Relaxed surfaces of LaZnGa3 (I4mm)

Miller indices refer to the conventional cell with roughly a = 4.3 Å, c = 10.6 Å. A slab's termination, or an adsorbate's site, needn't be the most stable one. Unless it was free, the lattice is the bulk crystal's, which may come from another functional.

A (112) slab (18 Ga, 6 La and 6 Zn atoms), relaxed in r2SCAN with the first 10 atoms held:
30
Lattice="6.0743 0 0 0 6.1563 0 0 0 30.1501" pbc="T T F"
Zn 0.3 0 13.127
Ga 4.445 1.539 13.779
La 1.391 3.078 13.769
Ga 4.445 4.617 13.779
Ga 2.412 0 14.369
Zn 4.814 3.078 15.781
La 5.905 0 16.422
Ga 2.886 1.539 16.433
Ga 2.886 4.617 16.433
Ga 0.853 3.078 17.023
Zn 3.127 0 8.031
Ga 1.395 1.78 8.355
Ga 1.395 4.377 8.355
Ga 5.582 0 8.595
La 4.422 3.078 8.555
Zn 1.846 3.078 10.585
Ga 6.034 1.422 10.977
Ga 6.034 4.734 10.977
La 2.996 0 11.194
Ga 4.082 3.078 11.675
Zn 3.139 0 18.484
La 4.309 3.078 18.981
Ga 1.293 1.64 19.252
Ga 1.293 4.516 19.252
Ga 5.372 0 19.596
Zn 1.719 3.078 21.497
La 2.921 0 21.676
Ga 5.945 1.323 21.863
Ga 5.945 4.833 21.863
Ga 4.129 3.078 22.199

A (110) slab (30 Ga, 10 La and 10 Zn atoms), relaxed in r2SCAN:
50
Lattice="6.1563 0 0 0 10.4732 0 0 0 31.0308" pbc="T T F"
La 0 0.007 8.104
Ga 3.078 9.255 8.056
Zn 3.078 1.264 8.283
Ga 1.313 7.831 9.236
Ga 4.843 7.831 9.236
Ga 1.281 2.649 9.339
Ga 4.875 2.649 9.339
Ga 3.078 4.068 10.49
Zn 3.078 6.54 10.498
La 0 5.279 10.812
Zn 0 1.251 11.132
Ga 0 9.28 11.086
La 3.078 10.451 11.144
Ga 1.674 2.63 12.397
Ga 4.482 2.63 12.397
Ga 1.667 7.797 12.359
Ga 4.489 7.797 12.359
Ga 0 4.035 13.799
La 3.078 5.245 13.85
Zn 0 6.521 13.805
La 0 0.005 14.118
Zn 3.078 1.274 14.133
Ga 3.078 9.267 14.127
Ga 1.434 2.596 15.525
Ga 4.722 2.596 15.525
Ga 1.434 7.833 15.506
Ga 4.722 7.833 15.506
Ga 3.078 4.031 16.903
La 0 5.242 16.913
Zn 3.078 6.511 16.897
La 3.078 0.008 17.181
Zn 0 1.284 17.226
Ga 0 9.272 17.231
Ga 1.674 7.867 18.634
Ga 4.482 7.867 18.634
Ga 1.667 2.561 18.671
Ga 4.489 2.561 18.671
Ga 0 4.044 19.945
La 3.078 5.214 19.887
Zn 0 6.488 19.899
La 0 0.042 20.219
Zn 3.078 1.304 20.533
Ga 3.078 9.305 20.541
Ga 1.281 7.886 21.692
Ga 4.875 7.886 21.692
Ga 1.313 2.595 21.795
Ga 4.843 2.595 21.795
Zn 3.078 6.501 22.748
La 0 5.243 22.927
Ga 3.078 4.019 22.974

A (100) slab (18 Ga, 6 La and 6 Zn atoms), relaxed in r2SCAN:
30
Lattice="4.3532 0 0 0 10.4732 0 0 0 26.5229" pbc="T T F"
Ga 2.177 7.974 7.637
Ga 2.177 2.538 7.726
Ga 0 6.56 7.726
Zn 0 4.016 7.753
La 0 10.398 7.929
Ga 0 2.651 9.879
La 2.177 5.276 9.943
Ga 2.177 1.178 9.988
Ga 0 7.826 9.979
Zn 2.177 9.163 10.013
Zn 0 3.927 12.099
Ga 0 6.394 12.146
Ga 2.177 2.601 12.195
Ga 2.177 7.867 12.208
La 0 10.464 12.207
Ga 0 2.63 14.315
La 2.177 5.227 14.315
Ga 0 7.837 14.328
Ga 2.177 1.158 14.377
Zn 2.177 9.164 14.424
Ga 2.177 2.59 16.544
Zn 0 3.927 16.51
Ga 0 6.415 16.535
La 0 0.04 16.58
Ga 2.177 7.888 16.644
La 2.177 5.162 18.594
Ga 2.177 1.323 18.797
Ga 0 7.775 18.797
Zn 2.177 9.253 18.77
Ga 0 2.738 18.886

A (101) slab (24 Ga, 8 La and 8 Zn atoms), relaxed in r2SCAN with the first 18 atoms held:
40
Lattice="4.3532 0 0 0 11.3419 0 0 0 31.7191" pbc="T T F"
Ga 2.177 0.762 12.853
Ga 0 6.432 12.853
Zn 0 1.992 13.364
Zn 2.177 7.663 13.364
Ga 0 4.255 14.305
Ga 2.177 9.926 14.305
Ga 2.177 5.597 14.862
Ga 0 11.268 14.862
La 2.177 2.325 15.86
La 0 7.996 15.86
Ga 0 4.762 16.872
Ga 2.177 10.433 16.872
Zn 0 0.321 17.384
Zn 2.177 5.992 17.384
Ga 0 2.584 18.324
Ga 2.177 8.255 18.324
Ga 2.177 3.926 18.882
Ga 0 9.597 18.882
La 0 0.093 8.136
Ga 2.177 2.352 8.656
Ga 0 8.169 8.9
Zn 0 3.516 9.245
Zn 2.177 9.309 9.27
Ga 0 5.896 10.058
Ga 2.177 0.225 10.32
Ga 2.177 7.231 10.805
Ga 0 1.594 10.89
La 2.177 4.027 11.792
La 0 9.639 11.938
La 2.177 0.671 19.782
La 0 6.327 19.946
Ga 2.177 8.792 20.803
Ga 0 3.16 20.948
Zn 0 10.022 21.372
Zn 2.177 4.424 21.617
Ga 0 0.949 22.433
Ga 2.177 6.794 22.459
Ga 2.177 2.225 22.852
Ga 0 7.957 23.12
La 2.177 10.193 23.567
